Relaxed crystal structures

TiN (P63/mmc), relaxed in r2SCAN:
{"group": "P6_3/mmc", "cell": {"a": 2.981, "c": 14.932}, "sites": [["N", "2b", 0, 0, 0.25], ["Ti", "2a", 0, 0, 0], ["Ti", "4f", "1/3", "2/3", 0.1623], ["N", "4f", "1/3", "2/3", 0.5823]]}

Ti3CN2 (P63/mmc), relaxed in r2SCAN:
{"group": "P6_3/mmc", "cell": {"a": 3.007, "c": 15.076}, "sites": [["C", "2b", 0, 0, 0.25], ["Ti", "2a", 0, 0, 0], ["Ti", "4f", "1/3", "2/3", 0.1616], ["N", "4f", "1/3", "2/3", 0.5813]]}

Ti3C2N (P63/mmc), relaxed in r2SCAN:
{"group": "P6_3/mmc", "cell": {"a": 3.028, "c": 15.185}, "sites": [["N", "2b", 0, 0, 0.25], ["Ti", "2a", 0, 0, 0], ["Ti", "4f", "1/3", "2/3", 0.1609], ["C", "4f", "1/3", "2/3", 0.5842]]}

ScN (P63/mmc), relaxed in r2SCAN:
{"group": "P6_3/mmc", "cell": {"a": 3.162, "c": 15.795}, "sites": [["Sc", "2b", 0, 0, 0.25], ["N", "2a", 0, 0, 0], ["N", "4f", "1/3", "2/3", 0.1641], ["Sc", "4f", "1/3", "2/3", 0.5824]]}

Ti3C2N (P63/mmc), relaxed in r2SCAN:
{"group": "P6_3/mmc", "cell": {"a": 3.034, "c": 14.945}, "sites": [["Ti", "2b", 0, 0, 0.25], ["N", "2a", 0, 0, 0], ["C", "4f", "1/3", "2/3", 0.1633], ["Ti", "4f", "1/3", "2/3", 0.5855]]}

TiN (P63/mmc), relaxed in PBEsol:
{"group": "P6_3/mmc", "cell": {"a": 2.957, "c": 14.872}, "sites": [["N", "2b", 0, 0, 0.25], ["Ti", "2a", 0, 0, 0], ["Ti", "4f", "1/3", "2/3", 0.1619], ["N", "4f", "1/3", "2/3", 0.5821]]}
